Relaxed structures from a DFT study of C2H2 adsorbed on Cu(111)

They can include metastable forms and reference structures, such as a clean host or a free molecule. Learned potentials proposed many of the starting structures, and made any amorphous part.

A slab (C2Cu64H2), relaxed in rev-vdW-DF2 with the first 32 atoms held:
68
Lattice="10.2041 0 0 -5.102 8.837 0 0 0 22.5" pbc="T T F"
Cu 1.276 0.736 6
Cu 3.826 0.736 6
Cu 6.378 0.736 6
Cu 8.929 0.736 6
Cu 0 2.946 6
Cu 2.551 2.946 6
Cu 5.102 2.946 6
Cu 7.653 2.946 6
Cu -1.276 5.155 6
Cu 1.275 5.155 6
Cu 3.826 5.155 6
Cu 6.378 5.155 6
Cu -2.551 7.364 6
Cu 0 7.364 6
Cu 2.551 7.364 6
Cu 5.102 7.364 6
Cu 0 0 8.083
Cu 2.551 0 8.083
Cu 5.102 0 8.083
Cu 7.653 0 8.083
Cu -1.276 2.209 8.083
Cu 1.275 2.209 8.083
Cu 3.826 2.209 8.083
Cu 6.378 2.209 8.083
Cu -2.551 4.418 8.083
Cu 0 4.418 8.083
Cu 2.551 4.418 8.083
Cu 5.102 4.418 8.083
Cu -3.827 6.628 8.083
Cu -1.276 6.628 8.083
Cu 1.276 6.628 8.083
Cu 3.826 6.628 8.083
Cu 2.513 1.491 10.137
Cu -1.302 3.701 10.142
Cu 1.237 3.699 10.133
Cu 3.783 3.695 10.126
Cu 6.349 3.706 10.149
Cu 5.075 5.908 10.148
Cu -3.851 8.126 10.142
Cu -0.064 1.48 10.175
Cu 5.087 1.49 10.167
Cu 7.61 1.487 10.168
Cu -2.572 5.915 10.154
Cu -0.025 5.929 10.168
Cu 2.52 5.923 10.167
Cu -1.276 8.117 10.164
Cu 1.264 8.126 10.157
Cu 3.789 8.113 10.158
Cu 1.219 0.758 12.202
Cu 3.744 0.785 12.197
Cu -0.051 2.965 12.201
Cu 2.493 2.968 12.207
Cu 5.038 3.016 12.194
Cu 7.617 3.012 12.19
Cu 1.232 5.14 12.194
Cu 3.814 5.142 12.193
Cu -1.306 5.193 12.205
Cu 6.357 5.187 12.222
Cu -2.569 7.396 12.203
Cu 5.104 7.372 12.189
Cu 8.839 0.746 12.279
Cu 6.257 0.878 12.3
Cu 2.582 7.275 12.29
Cu 0.015 7.41 12.289
C 1.281 8.163 13.694
C 2.481 8.835 13.691
H 8.075 0.277 14.634
H 0.796 7.88 14.64

A slab (C2Cu64H2), relaxed in rev-vdW-DF2 with the first 32 atoms held:
68
Lattice="10.2041 0 0 -5.102 8.837 0 0 0 22.5" pbc="T T F"
Cu 1.276 0.736 6
Cu 3.826 0.736 6
Cu 6.378 0.736 6
Cu 8.929 0.736 6
Cu 0 2.946 6
Cu 2.551 2.946 6
Cu 5.102 2.946 6
Cu 7.653 2.946 6
Cu -1.276 5.155 6
Cu 1.275 5.155 6
Cu 3.826 5.155 6
Cu 6.378 5.155 6
Cu -2.551 7.364 6
Cu 0 7.364 6
Cu 2.551 7.364 6
Cu 5.102 7.364 6
Cu 0 0 8.083
Cu 2.551 0 8.083
Cu 5.102 0 8.083
Cu 7.653 0 8.083
Cu -1.276 2.209 8.083
Cu 1.275 2.209 8.083
Cu 3.826 2.209 8.083
Cu 6.378 2.209 8.083
Cu -2.551 4.418 8.083
Cu 0 4.418 8.083
Cu 2.551 4.418 8.083
Cu 5.102 4.418 8.083
Cu -3.827 6.628 8.083
Cu -1.276 6.628 8.083
Cu 1.276 6.628 8.083
Cu 3.826 6.628 8.083
Cu 7.623 1.491 10.138
Cu 6.354 3.695 10.134
Cu -2.575 5.904 10.134
Cu -0.032 5.907 10.138
Cu 2.525 5.911 10.15
Cu 5.086 5.9 10.128
Cu 3.796 8.111 10.15
Cu -0.019 1.479 10.162
Cu 2.505 1.498 10.15
Cu 5.053 1.485 10.161
Cu -1.273 3.68 10.171
Cu 1.26 3.694 10.163
Cu 3.787 3.698 10.168
Cu -3.861 8.126 10.168
Cu -1.311 8.136 10.161
Cu 1.241 8.12 10.151
Cu 8.845 0.739 12.191
Cu 6.319 0.761 12.207
Cu 5.101 2.991 12.194
Cu 7.623 2.964 12.202
Cu -1.308 5.17 12.202
Cu 1.231 5.224 12.191
Cu 3.807 5.223 12.197
Cu 6.35 5.169 12.207
Cu -2.591 7.34 12.194
Cu 5.032 7.344 12.197
Cu -0.052 7.4 12.207
Cu 2.492 7.397 12.224
Cu 1.161 0.632 12.296
Cu 3.733 0.789 12.27
Cu -0.001 2.944 12.281
Cu 2.582 3.093 12.297
C 2.466 1.518 13.682
C 1.273 2.206 13.682
H 2.953 1.236 14.625
H 0.784 2.485 14.625
